Relaxed structures from a DFT study of the reaction Si-O + CH3OH → Si-OCH3 + H-O of one molecule with one Si-O bond in organosilicate glass (SiCOH) with two methyl groups to three Si (modelled as Si27C18O45H54)

They can include metastable forms, forms that only their symmetry keeps from distorting, and reference structures, such as a clean host or a free molecule. Many lattices were held, and may come from another functional. Learned potentials proposed many of the starting structures, and made any amorphous part.

A cell of the film after the reaction (19 C, 58 H, 46 O and 27 Si atoms), relaxed in r2SCAN+rVV10:
150
Lattice="12.1381 -0.1756 0.0355 -0.1779 12.2876 0.3125 0.0369 0.3095 12.2571" pbc="T T T"
H 9.135 3.07 0.26
H 10.691 4.904 0.286
H 3.951 9.818 0.266
C 9.694 2.152 0.441
H 8.984 1.318 0.474
Si 10.427 9.527 0.544
C 4.428 10.787 0.454
O 0.992 6.886 0.744
O 1.872 11.909 0.671
O 10.792 7.978 0.818
H 8.039 9.333 0.832
O 7.298 4.336 0.876
O 11.674 10.489 1.006
H 5.38 10.618 0.964
H 8.568 10.983 1.212
O 4.052 1.077 1.331
C 10.74 5.223 1.331
C 8.821 9.925 1.319
Si 5.509 1.77 1.359
H 10.149 2.232 1.432
Si 3.292 11.842 1.443
Si 11.664 6.793 1.48
H 9.715 5.343 1.693
O 6.629 0.657 1.777
O 4.779 6.456 1.762
H 11.218 4.415 1.894
H 1.762 4.855 2.25
O 5.633 3.026 2.4
H 8.8 9.68 2.383
Si 6.978 4 2.458
H 8.646 2.23 2.912
O 3.047 11.281 2.941
O 11.916 7.178 3.048
O 6.713 5.407 3.21
Si 5.548 6.53 3.189
C 1.829 5.026 3.329
O 6.231 8.002 3.345
O 6.28 10.624 3.292
C 8.326 3.167 3.364
O 1.85 9.001 3.377
H 11.481 11.365 3.416
Si 6.866 12.127 3.427
H 9.199 3.816 3.467
O 2.168 6.396 3.577
O 8.476 12.054 3.552
H 2.627 4.406 3.745
H 0.886 4.763 3.818
Si 1.137 7.635 3.838
H 0.948 0.736 4.01
H 2.293 1.876 4.043
H 0.622 2.474 3.977
H 10.74 9.861 3.959
Si 2.827 10.118 4.026
H 3.62 6.382 4.247
Si 5.828 9.334 4.165
C 10.992 10.883 4.266
O 6.448 0.58 4.421
C 1.272 1.703 4.404
H 7.959 2.935 4.368
O 4.577 6.231 4.436
O 4.23 9.399 4.388
Si 9.483 11.767 4.815
O 9.969 0.941 5.137
H 11.715 10.804 5.086
H 10.14 6.534 5.375
O 0.818 7.753 5.406
O 2.179 10.734 5.371
H 10.536 4.034 5.46
O 6.56 9.355 5.602
Si 5.842 0.473 5.934
O 8.723 10.829 5.909
O 4.118 12.316 6.089
Si 1.221 1.712 6.249
H 5.534 2.887 6.228
H 8.922 3.845 6.173
C 9.978 3.594 6.29
O 0.712 5.323 6.45
C 10.444 6.846 6.38
Si 10.292 1.799 6.476
H 10.209 7.915 6.47
Si 0.127 6.845 6.562
H 3.864 5.498 6.679
Si 7.384 10.293 6.655
Si 2.808 11.533 6.658
O 1.924 0.368 6.841
C 5.989 2.078 6.811
O 1.992 3.029 6.82
O 11.846 1.56 6.871
H 7.036 2.324 7.012
O 6.462 11.582 7.05
H 9.841 6.294 7.102
H 10.342 4.063 7.211
Si 1.737 4.507 7.446
C 3.352 5.368 7.639
O 9.347 1.26 7.689
H 3.917 9.605 7.655
H 5.466 2.025 7.773
H 8.129 8.303 7.837
O 0.646 7.429 7.981
C 3.227 10.376 8.017
H 3.206 6.358 8.085
C 7.777 9.293 8.142
H 4.015 4.795 8.297
H 2.33 9.88 8.398
H 6.877 9.158 8.751
H 8.546 9.757 8.765
O 0.963 4.385 8.878
H 3.704 10.9 8.853
Si 9.635 0.549 9.115
O 10.47 11.587 9.121
O 11.921 9.405 9.161
H 9.875 7.143 9.257
H 6.659 4.082 9.425
Si 0.082 7.998 9.383
H 7.201 11.858 9.471
H 10.865 5.832 9.927
C 10.699 6.916 9.941
O 10.429 1.583 10.08
H 2.202 1.806 10.082
H 7.722 5.314 10.121
Si 11.34 10.607 10.053
H 3.452 3.058 10.197
H 8.149 3.599 10.25
C 7.865 12.329 10.201
H 7.524 0.918 10.295
C 7.315 4.308 10.272
Si 1.226 4.032 10.444
O 1.276 7.889 10.479
C 2.498 2.717 10.616
H 6.218 7.786 10.643
O 0.415 11.543 10.802
H 10.376 7.21 10.943
H 8.027 11.625 11.024
O 11.928 3.448 11.134
O 1.7 5.373 11.223
O 10.325 10.015 11.183
Si 11.044 2.131 11.474
Si 1.852 6.918 11.636
H 2.674 2.462 11.664
C 6.191 7.836 11.737
H 4.67 11.558 11.738
Si 6.389 4.218 11.855
O 5.099 5.221 11.856
O 3.408 7.261 11.868
H 6.048 8.881 12.024
O 12.031 1.029 12.146
O 5.888 2.678 12.138
H 7.167 7.508 12.113
Si 4.854 6.751 12.394
Si 0.428 12.055 12.354

A cell of the film after the gas was taken out (18 C, 54 H, 45 O and 27 Si atoms), relaxed in r2SCAN+rVV10:
144
Lattice="12.1381 -0.1756 0.0355 -0.1779 12.2876 0.3125 0.0369 0.3095 12.2571" pbc="T T T"
O 12.038 0.762 0.065
O 1.085 7.346 0.231
H 10.782 5.194 0.338
H 3.939 9.638 0.629
C 4.403 10.632 0.584
H 9.245 3.183 0.69
O 1.901 11.869 0.679
C 9.814 2.268 0.872
H 9.103 1.453 1.049
Si 10.634 9.372 1.038
H 5.402 10.569 1.022
O 4.105 1.077 1.096
O 7.071 4.595 1.156
Si 5.501 1.839 1.325
C 11.3 5.236 1.3
O 4.574 6.83 1.29
O 11.691 10.592 1.301
H 11.957 4.365 1.357
H 8.256 8.947 1.377
H 8.592 10.686 1.384
Si 3.321 11.848 1.439
Si 0.11 6.964 1.482
O 11.215 8.026 1.721
C 8.966 9.711 1.714
O 6.628 0.776 1.828
H 10.383 2.413 1.796
H 10.543 5.151 2.089
O 5.401 3.026 2.433
Si 6.498 4.232 2.659
O 1.028 6.796 2.811
H 8.956 9.709 2.806
Si 4.901 6.835 2.865
O 3.098 11.509 3.012
O 5.799 8.139 3.221
O 5.725 5.514 3.281
O 6.386 10.704 3.261
O 8.614 0.036 3.379
H 8.442 2.905 3.371
O 2.132 9.109 3.397
Si 6.835 12.248 3.483
H 11.441 11.89 3.585
O 3.523 6.867 3.704
C 7.859 3.736 3.78
Si 2.054 7.538 3.802
H 0.591 1.423 3.996
H 8.537 4.578 3.955
Si 5.827 9.462 4.141
Si 2.896 10.349 4.107
H 10.893 10.318 4.146
H 2.203 2.113 4.22
H 0.779 3.156 4.329
H 10.829 6.024 4.402
C 11.019 11.364 4.445
O 6.266 0.574 4.467
C 1.163 2.157 4.565
O 4.334 9.817 4.648
H 7.462 3.416 4.748
H 10.722 7.749 4.775
Si 9.411 12.057 4.983
C 10.838 6.754 5.218
O 1.535 7.412 5.317
H 11.752 11.377 5.257
O 9.713 1.198 5.439
O 6.77 9.248 5.433
O 2.082 10.89 5.386
H 9.967 6.565 5.854
O 4.151 0.173 5.972
Si 5.747 0.403 6.01
O 8.697 10.974 5.965
H 10.094 4.189 6.054
Si 0.263 6.83 6.15
Si 1.099 1.888 6.387
H 5.664 2.791 6.528
O 0.61 5.284 6.531
Si 7.397 10.234 6.587
Si 2.635 11.65 6.733
O 1.699 0.452 6.849
H 3.728 5.573 6.763
Si 10.135 1.887 6.855
C 9.656 3.661 6.905
H 8.576 3.824 6.895
O 11.736 1.764 7.039
C 6.104 1.906 7.001
O 6.286 11.368 6.969
H 7.176 2.062 7.137
O 1.973 3.071 7.093
O 0.145 7.729 7.492
Si 1.647 4.582 7.585
C 3.217 5.533 7.731
H 8.621 8.479 7.698
H 10.067 4.11 7.817
H 3.691 9.71 7.777
O 9.384 1.067 8.041
H 5.652 1.803 7.994
C 7.853 9.191 8.019
H 3.031 6.561 8.06
C 2.963 10.465 8.092
H 6.983 8.622 8.36
H 2.045 9.953 8.392
H 3.895 5.066 8.456
H 8.256 9.765 8.857
O 0.833 4.51 8.994
H 3.36 10.98 8.974
H 9.69 6.96 9.103
Si 12.013 7.766 9.104
O 11.741 9.362 9.307
Si 9.408 0.429 9.528
H 7.184 4.258 9.649
H 10.804 5.7 9.668
C 10.583 6.772 9.708
H 6.937 11.845 9.657
O 10.065 11.318 9.784
O 1.243 7.551 9.859
H 2.08 1.834 10.046
H 3.327 3.084 10.214
H 7.161 1.054 10.297
H 6.387 7.766 10.272
Si 11.198 10.373 10.431
C 7.508 12.401 10.409
O 10.156 1.458 10.532
Si 1.101 4.035 10.525
H 8.116 5.496 10.502
C 2.377 2.719 10.621
C 7.691 4.491 10.593
H 8.516 3.782 10.708
H 10.341 7.043 10.741
O 0.263 11.463 11.01
O 11.801 3.406 11.173
Si 1.845 6.945 11.226
O 3.429 7.255 11.222
O 1.59 5.354 11.349
C 6.189 7.973 11.327
H 7.505 11.819 11.339
H 5.955 9.037 11.427
H 2.56 2.415 11.655
O 5.185 5.333 11.668
O 10.567 9.508 11.665
Si 10.982 2.13 11.754
H 4.536 11.212 11.783
H 7.113 7.776 11.883
Si 6.487 4.395 11.975
Si 4.829 6.905 11.954
O 6.01 2.839 12.185
Si 0.402 12.065 12.52

A cell of the film with the gas or its products, at a minimum along the reaction's path (19 C, 58 H, 46 O and 27 Si atoms), relaxed in r2SCAN+rVV10:
150
Lattice="12.579 0.0609 0.2249 0.062 11.8359 0.0011 0.2299 -0.0009 12.4264" pbc="T T T"
H 2.886 4.289 0.208
Si 2.476 9.336 0.161
O 8.194 11.121 0.157
O 11.871 0.218 0.309
H 7.165 8.187 0.32
Si 4.394 11.816 0.341
C 6.355 8.911 0.443
H 9.121 6.243 0.47
O 3.444 10.549 0.635
O 3.651 1.345 0.875
Si 2.18 2.03 0.851
H 5.966 6.237 0.949
C 10.911 9.425 0.885
Si 12.311 10.6 0.927
C 2.345 3.843 1.047
H 11.563 3.109 1.056
H 1.364 4.322 1.125
H 5.463 4.55 1.139
Si 6.999 10.509 1.085
O 5.799 11.621 1.114
H 9.737 4.742 1.194
H 10.736 6.2 1.189
H 1.935 7.149 1.178
H 5.629 8.507 1.157
C 9.712 5.831 1.297
H 9.995 9.884 1.261
H 4.34 5.856 1.532
C 2.423 8.075 1.502
H 11.139 8.548 1.499
C 5.388 5.553 1.575
H 3.426 7.824 1.861
O 1.263 1.428 2.035
H 2.901 4.056 1.963
O 0.209 10.838 2.246
H 9.049 1.937 2.319
H 1.865 8.472 2.357
O 7.599 10.314 2.583
Si 8.982 6.292 2.918
O 8.519 7.848 2.889
Si 0.438 0.417 2.974
O 7.679 5.35 3.224
Si 6.051 5.489 3.287
C 8.857 1.772 3.386
H 8.438 0.766 3.487
O 11.628 1.2 3.587
H 2.776 5.408 3.633
H 10.535 10.105 3.648
H 8.105 2.501 3.703
Si 8.224 9.26 3.654
H 1.018 5.332 3.886
O 5.419 4.201 4.051
O 10.047 6.074 4.144
O 5.698 6.822 4.172
O 1.32 0.115 4.299
Si 10.421 1.992 4.319
O 10.832 3.574 4.401
C 1.987 5.406 4.39
C 9.768 9.907 4.403
O 7.105 8.97 4.814
H 4.918 1.292 4.877
H 2.03 6.374 4.902
O 1.88 2.585 4.98
H 9.606 10.823 4.977
H 10.164 9.146 5.085
Si 10.309 4.884 5.211
H 6.611 1.649 5.254
Si 6.411 7.627 5.391
Si 1.564 1.106 5.553
C 5.577 1.824 5.57
Si 5.253 3.627 5.577
Si 2.221 4.056 5.616
O 10.316 1.454 5.864
O 8.944 4.499 5.999
O 3.763 4.012 6.141
O 7.547 6.706 6.096
O 11.453 5.35 6.271
H 7.424 11.11 6.292
H 0.217 7.998 6.434
O 2.783 0.592 6.472
O 0.24 1.093 6.467
O 6.329 4.39 6.529
O 5.299 7.999 6.494
H 5.452 1.384 6.562
H 11.675 9.422 6.679
Si 7.698 5.221 6.771
O 1.199 4.268 6.876
Si 11.335 1.595 7.116
O 4.144 10.262 7.059
H 8.396 0.388 7.203
H 8.834 10.496 7.171
C 8.018 11.224 7.205
C 12.148 8.658 7.307
Si 12.207 4.541 7.486
O 11.413 3.12 7.638
O 1.586 10.437 7.637
Si 2.969 11.246 7.568
H 11.363 8.001 7.687
Si 4.883 8.974 7.702
O 10.808 0.605 8.277
Si 0.534 9.457 8.386
O 6.175 9.503 8.528
C 8.016 5.302 8.575
H 9.083 8.019 8.57
H 4.188 2.942 8.704
O 3.897 8.179 8.689
Si 6.947 10.941 8.658
O 5.838 0.346 8.792
H 9.025 5.656 8.791
H 7.909 4.302 9.01
O 3.314 11.841 9.033
C 12.128 5.375 9.116
H 7.32 5.973 9.088
H 12.553 6.382 9.117
H 2.563 5.517 9.299
O 1.34 8.42 9.347
H 11.103 5.415 9.495
O 12.133 10.436 9.53
C 9.51 8.212 9.567
H 9.939 9.219 9.581
Si 4.544 0.743 9.705
C 4.302 2.562 9.726
Si 11.411 11.867 9.695
H 12.713 4.767 9.815
H 10.316 7.498 9.751
Si 2.802 7.902 9.854
H 8.066 2.091 10.045
O 7.766 10.818 10.064
H 5.145 3.087 10.187
C 2.764 6.098 10.205
O 12.38 1.13 10.299
H 3.389 2.814 10.274
H 7.937 8.786 10.537
H 3.736 5.78 10.597
O 8.548 8.035 10.598
O 10.164 11.662 10.688
H 1.999 5.849 10.948
C 7.976 1.677 11.055
Si 8.603 11.76 11.104
O 4.812 0.109 11.175
O 3.253 8.73 11.18
H 6.932 1.761 11.371
H 8.573 2.298 11.731
Si 12.639 1.481 11.868
O 1.665 1.639 11.867
H 12.077 3.894 11.919
H 6.074 9.022 11.905
H 10.65 2.882 12.151
H 10.942 9.089 12.288
O 1.22 9.928 12.305
C 11.711 2.98 12.396

A cell of the film with the gas or its products, at a minimum along the reaction's path (19 C, 58 H, 46 O and 27 Si atoms), relaxed in r2SCAN+rVV10:
150
Lattice="12.579 0.0609 0.2249 0.062 11.8359 0.0011 0.2299 -0.0009 12.4264" pbc="T T T"
H 2.873 4.224 0.122
Si 2.468 9.353 0.206
O 8.228 11.176 0.228
O 11.816 0.216 0.428
H 7.233 8.223 0.414
C 6.418 8.954 0.447
Si 4.4 11.85 0.403
H 8.82 5.951 0.524
H 11.423 3.136 0.646
O 3.487 10.542 0.619
Si 2.141 2.001 0.896
C 2.276 3.828 0.948
H 1.284 4.292 0.916
O 3.61 1.321 1.02
H 5.833 6.285 1.042
H 10.472 6.301 1.058
H 5.628 8.553 1.09
C 10.957 9.391 1.088
Si 7.021 10.554 1.131
Si 12.311 10.622 1.075
H 5.415 4.57 1.214
O 5.808 11.646 1.169
H 9.764 4.703 1.348
C 9.55 5.776 1.323
H 1.929 7.188 1.274
H 10 9.844 1.353
H 4.227 5.816 1.614
C 2.448 8.108 1.565
C 5.288 5.564 1.66
H 11.18 8.594 1.804
H 2.751 4.121 1.887
H 3.459 7.842 1.886
O 1.185 1.522 2.11
H 8.986 1.803 2.405
H 1.934 8.526 2.438
O 0.233 10.897 2.375
O 7.608 10.359 2.634
Si 8.881 6.314 2.948
O 8.447 7.877 2.895
Si 0.415 0.496 3.082
O 7.577 5.399 3.312
Si 5.947 5.525 3.374
C 8.796 1.724 3.483
H 8.375 0.732 3.661
O 11.582 1.215 3.72
H 8.044 2.476 3.743
H 2.762 5.339 3.663
Si 8.179 9.275 3.7
H 10.524 10.032 3.789
H 1.053 5.575 4.09
O 9.988 6.125 4.136
O 5.343 4.236 4.154
O 5.57 6.868 4.234
O 1.327 0.239 4.397
Si 10.356 2.027 4.396
O 10.729 3.619 4.372
C 2.069 5.506 4.491
C 9.717 9.868 4.509
O 7.02 9.001 4.819
H 2.331 6.472 4.936
H 4.845 1.33 4.952
O 1.813 2.715 5.114
H 9.556 10.798 5.062
Si 10.274 4.939 5.2
H 10.051 9.11 5.226
H 6.547 1.665 5.308
Si 6.314 7.682 5.432
C 5.52 1.844 5.642
Si 1.522 1.224 5.664
Si 5.221 3.651 5.679
Si 2.217 4.171 5.747
O 10.259 1.593 5.974
O 8.943 4.596 6.059
O 7.445 6.742 6.106
O 11.481 5.389 6.187
H 12.256 9.269 6.229
O 3.752 4.059 6.286
H 0.67 7.813 6.44
H 7.376 11.087 6.373
O 0.178 1.175 6.548
O 5.234 8.099 6.547
O 2.736 0.725 6.598
H 5.409 1.392 6.631
O 6.342 4.38 6.605
Si 7.67 5.287 6.813
O 1.19 4.442 6.995
C 12.486 8.566 7.038
O 4.042 10.336 7.141
Si 11.294 1.731 7.212
H 8.465 0.247 7.282
H 11.583 7.987 7.251
H 8.709 10.315 7.252
C 7.984 11.135 7.283
Si 12.17 4.697 7.507
O 11.421 3.258 7.724
Si 2.923 11.368 7.683
Si 4.791 9.044 7.772
O 1.509 10.618 7.787
Si 0.505 9.45 8.268
O 10.749 0.779 8.396
C 8.004 5.481 8.602
H 8.756 6.261 8.742
O 3.782 8.206 8.703
O 6.046 9.561 8.652
Si 6.91 10.949 8.749
O 5.845 0.405 8.845
H 4.232 3.048 8.759
H 8.365 4.55 9.05
C 11.919 5.693 9.023
O 3.26 0.112 9.134
H 7.096 5.79 9.132
H 10.881 6.033 9.088
H 12.564 6.571 9.062
O 9.572 8.427 9.137
H 10.331 9.033 9.162
O 11.8 10.255 9.198
H 2.365 5.569 9.266
O 1.239 8.512 9.376
Si 11.358 11.752 9.652
Si 4.575 0.84 9.769
C 4.357 2.664 9.778
H 12.131 5.08 9.903
Si 2.687 7.935 9.869
H 8.218 2.163 10.128
H 5.212 3.177 10.229
C 2.589 6.126 10.182
O 7.719 10.882 10.155
O 12.549 0.7 10.316
H 3.454 2.926 10.34
H 8.188 7.777 10.49
C 9.23 8.104 10.482
H 3.551 5.767 10.563
O 10.174 11.588 10.724
H 1.821 5.887 10.925
H 9.863 7.292 10.874
C 8.085 1.728 11.125
H 9.319 8.971 11.143
O 3.161 8.719 11.21
Si 8.62 11.783 11.157
O 4.839 0.243 11.254
H 7.035 1.842 11.411
H 10.798 2.888 11.537
H 12.358 3.72 11.558
Si 12.682 1.304 11.825
H 8.683 2.305 11.838
O 1.687 1.474 11.927
H 6.245 9.07 11.861
C 11.784 2.904 12.009
O 1.211 9.974 12.42
H 11.083 8.942 12.522

A cell of the film with the gas or its products, at a minimum along the reaction's path (19 C, 58 H, 46 O and 27 Si atoms), relaxed in r2SCAN+rVV10:
150
Lattice="12.579 0.0609 0.2249 0.062 11.8359 0.0011 0.2299 -0.0009 12.4264" pbc="T T T"
Si 2.359 9.382 0.048
H 3.269 4.089 0.172
H 7.155 8.064 0.191
C 6.373 8.831 0.152
O 8.277 10.914 0.206
H 9.024 1.913 0.262
H 11.569 3.421 0.304
O 11.771 0.413 0.394
Si 4.349 11.738 0.367
H 9.322 5.775 0.634
H 5.465 8.424 0.603
O 3.544 10.353 0.572
Si 2.176 1.996 0.903
H 1.692 4.405 0.925
H 1.208 7.409 0.928
C 11.043 9.458 0.872
C 2.593 3.785 0.975
Si 6.957 10.365 0.985
Si 12.297 10.79 0.965
O 5.822 11.54 0.996
O 3.523 1.11 1.128
H 10.037 9.796 1.115
C 2.066 8.013 1.246
H 2.93 7.347 1.319
H 10.85 6.029 1.499
C 9.851 5.588 1.575
H 11.317 8.646 1.555
H 9.965 4.506 1.692
H 3.089 3.989 1.931
O 1.09 1.687 2.068
H 4.768 6.422 2.153
H 1.854 8.402 2.247
O 0.182 11.028 2.285
O 7.398 10.138 2.531
H 8.867 1.27 2.552
H 5.609 7.848 2.775
O 8.615 7.844 2.822
Si 0.35 0.616 3.021
Si 8.923 6.259 3.008
C 5.089 6.932 3.068
O 7.513 5.442 3.164
H 10.208 10.852 3.218
Si 8.329 9.281 3.535
C 8.678 1.54 3.596
H 7.982 2.386 3.599
H 4.197 7.217 3.633
O 11.521 1.307 3.72
H 2.594 5.396 3.789
Si 6.192 5.836 4.045
C 9.892 10.147 3.989
H 8.176 0.687 4.062
H 10.711 9.434 4.131
O 1.294 0.336 4.307
H 0.931 5.69 4.343
Si 10.244 1.99 4.447
O 10.463 3.607 4.425
O 9.765 6.121 4.409
O 5.407 4.502 4.513
C 1.97 5.576 4.669
H 4.724 1.522 4.772
O 7.458 9.064 4.891
H 9.762 10.709 4.921
H 2.289 6.52 5.123
H 6.419 1.754 5.218
O 1.702 2.792 5.163
Si 10.048 4.855 5.379
O 6.74 6.59 5.386
Si 1.467 1.26 5.619
C 5.388 1.894 5.558
Si 5.149 3.678 5.909
Si 2.121 4.203 5.882
H 0.97 8.561 5.949
O 10.217 1.554 6.028
Si 6.957 8.047 6.027
O 8.742 4.48 6.248
H 9.752 8.556 6.223
H 12.054 9.555 6.186
O 11.311 5.246 6.324
O 3.643 4.056 6.446
H 7.085 11.09 6.427
O 2.704 0.751 6.505
O 0.139 1.11 6.514
H 5.243 1.284 6.45
O 5.574 8.518 6.681
H 12.074 7.888 6.806
C 12.639 8.822 6.752
H 8.181 0.431 7.035
O 6.213 4.179 7.024
O 1.08 4.44 7.127
C 9.45 8.112 7.175
Si 11.271 1.628 7.259
H 9.907 7.124 7.269
O 8.027 7.99 7.257
O 4.072 10.508 7.301
H 8.555 10.553 7.254
C 7.768 11.311 7.254
Si 7.744 4.359 7.554
Si 12.054 4.608 7.639
Si 2.899 11.532 7.719
O 11.406 3.123 7.864
Si 4.894 9.269 7.931
O 1.536 10.714 7.886
H 8.325 2.01 8.023
H 9.791 8.745 7.999
H 7.804 6.553 8.176
Si 0.553 9.463 8.153
O 10.759 0.602 8.39
O 7.886 5.645 8.528
C 8.215 2.93 8.595
O 3.919 8.221 8.659
Si 6.842 11.286 8.842
O 5.75 0.713 8.892
H 12.028 6.691 8.922
O 5.995 9.879 8.951
O 3.153 0.472 9.09
H 9.166 3.135 9.094
H 4.426 3.385 9.065
C 11.702 5.662 9.096
O 1.295 8.34 9.061
H 2.502 5.51 9.217
O 11.869 10.135 9.213
H 7.443 2.761 9.349
H 10.623 5.669 9.297
Si 2.724 7.903 9.713
Si 11.421 11.625 9.663
Si 4.468 1.072 9.836
C 4.331 2.889 10.037
H 12.214 5.312 9.993
C 2.698 6.112 10.11
O 7.765 11.364 10.158
O 12.599 0.644 10.278
H 3.355 3.153 10.453
H 3.665 5.802 10.518
H 5.113 3.288 10.693
O 10.274 11.464 10.773
H 1.927 5.883 10.854
O 3.016 8.805 11.026
H 8.76 2.478 11.085
O 4.659 0.272 11.232
H 10.993 3.095 11.183
H 12.639 3.742 11.209
Si 8.79 11.824 11.318
H 6.389 9.041 11.523
Si 12.729 1.389 11.726
C 11.95 3.054 11.709
O 1.723 1.538 11.907
C 8.559 1.739 11.858
H 7.545 1.904 12.24
H 11.244 9.059 12.278
O 1.239 10.267 12.292

A cell of the film after the reaction (19 C, 58 H, 46 O and 27 Si atoms), relaxed in r2SCAN+rVV10:
150
Lattice="12.579 0.0609 0.2249 0.062 11.8359 0.0011 0.2299 -0.0009 12.4264" pbc="T T T"
Si 2.354 9.376 0.044
H 3.262 4.08 0.161
H 7.158 8.055 0.188
C 6.375 8.821 0.15
O 8.284 10.9 0.209
H 9.032 1.9 0.262
H 11.562 3.391 0.322
O 11.765 0.411 0.398
Si 4.346 11.724 0.366
H 9.328 5.774 0.641
H 5.469 8.413 0.602
O 3.549 10.334 0.57
Si 2.177 1.985 0.905
H 1.702 4.396 0.95
H 1.192 7.407 0.921
C 11.047 9.451 0.876
C 2.602 3.772 0.977
Si 6.958 10.357 0.982
Si 12.294 10.79 0.974
O 5.824 11.532 0.987
O 3.518 1.091 1.133
H 10.039 9.785 1.118
C 2.056 8.004 1.236
H 2.915 7.332 1.309
H 10.852 6.012 1.516
C 9.849 5.58 1.584
H 11.323 8.639 1.557
H 9.953 4.497 1.7
H 3.12 3.97 1.922
O 1.087 1.685 2.071
H 4.763 6.43 2.159
H 1.848 8.396 2.238
O 0.168 11.032 2.296
O 7.391 10.135 2.53
H 8.874 1.272 2.557
O 8.612 7.844 2.815
H 5.599 7.856 2.787
Si 0.341 0.622 3.028
Si 8.915 6.259 3.011
C 5.08 6.937 3.076
O 7.502 5.445 3.16
H 10.207 10.851 3.207
Si 8.329 9.281 3.53
C 8.676 1.544 3.6
H 7.98 2.39 3.595
H 4.187 7.217 3.641
O 11.517 1.323 3.727
H 2.59 5.39 3.782
Si 6.186 5.839 4.049
C 9.892 10.149 3.98
H 8.171 0.692 4.063
H 10.711 9.437 4.124
O 1.28 0.341 4.316
H 0.924 5.686 4.326
O 10.448 3.619 4.436
O 9.747 6.129 4.418
Si 10.238 2.001 4.456
O 5.4 4.507 4.519
C 1.962 5.575 4.658
H 4.704 1.527 4.782
O 7.464 9.065 4.89
H 9.762 10.713 4.91
H 2.278 6.523 5.106
H 6.404 1.761 5.208
O 1.672 2.8 5.177
Si 10.031 4.865 5.391
O 6.742 6.591 5.387
Si 1.453 1.264 5.628
C 5.376 1.899 5.56
Si 5.137 3.683 5.914
Si 2.107 4.212 5.882
H 0.99 8.551 5.922
O 10.216 1.565 6.038
Si 6.965 8.047 6.027
H 12.078 9.552 6.149
H 9.762 8.558 6.219
O 8.725 4.49 6.259
O 11.293 5.259 6.335
O 3.629 4.06 6.445
H 7.097 11.093 6.428
O 2.702 0.763 6.5
O 0.133 1.103 6.534
H 5.242 1.286 6.453
O 5.582 8.518 6.68
C 12.658 8.819 6.721
H 12.089 7.888 6.778
H 8.181 0.443 7.042
O 6.196 4.183 7.035
O 1.07 4.469 7.127
C 9.46 8.12 7.173
Si 11.267 1.637 7.271
H 9.918 7.133 7.274
O 8.037 7.994 7.255
O 4.104 10.533 7.283
H 8.571 10.567 7.255
C 7.777 11.317 7.257
Si 7.726 4.37 7.564
Si 12.045 4.624 7.646
Si 2.916 11.538 7.706
O 11.41 3.134 7.87
Si 4.902 9.281 7.922
O 1.567 10.697 7.87
H 8.319 2.024 8.036
H 9.798 8.758 7.995
Si 0.565 9.46 8.124
H 7.796 6.566 8.182
O 10.746 0.623 8.41
O 7.861 5.658 8.537
C 8.206 2.944 8.607
O 3.908 8.248 8.644
Si 6.853 11.283 8.846
O 5.764 0.713 8.904
H 12.021 6.702 8.937
O 1.286 8.329 9.04
O 6.002 9.879 8.95
O 3.164 0.478 9.078
H 9.158 3.155 9.1
H 4.46 3.389 9.086
C 11.697 5.672 9.108
H 2.484 5.518 9.196
O 11.876 10.143 9.166
H 10.62 5.675 9.319
H 7.439 2.773 9.366
Si 2.718 7.908 9.697
Si 11.424 11.618 9.657
Si 4.475 1.069 9.838
H 12.218 5.318 9.999
C 4.343 2.885 10.051
C 2.714 6.115 10.085
O 7.776 11.348 10.161
O 12.602 0.628 10.284
H 3.362 3.153 10.451
H 3.696 5.803 10.454
H 5.116 3.272 10.725
O 10.286 11.424 10.773
H 1.971 5.88 10.856
O 2.996 8.808 11.014
H 8.783 2.457 11.076
O 4.647 0.259 11.231
H 10.991 3.091 11.194
H 12.633 3.751 11.238
Si 8.806 11.802 11.318
H 6.39 9.031 11.522
Si 12.728 1.381 11.728
C 11.948 3.046 11.72
O 1.722 1.526 11.911
C 8.578 1.72 11.851
H 7.559 1.883 12.22
H 11.251 9.055 12.281
O 1.24 10.274 12.303
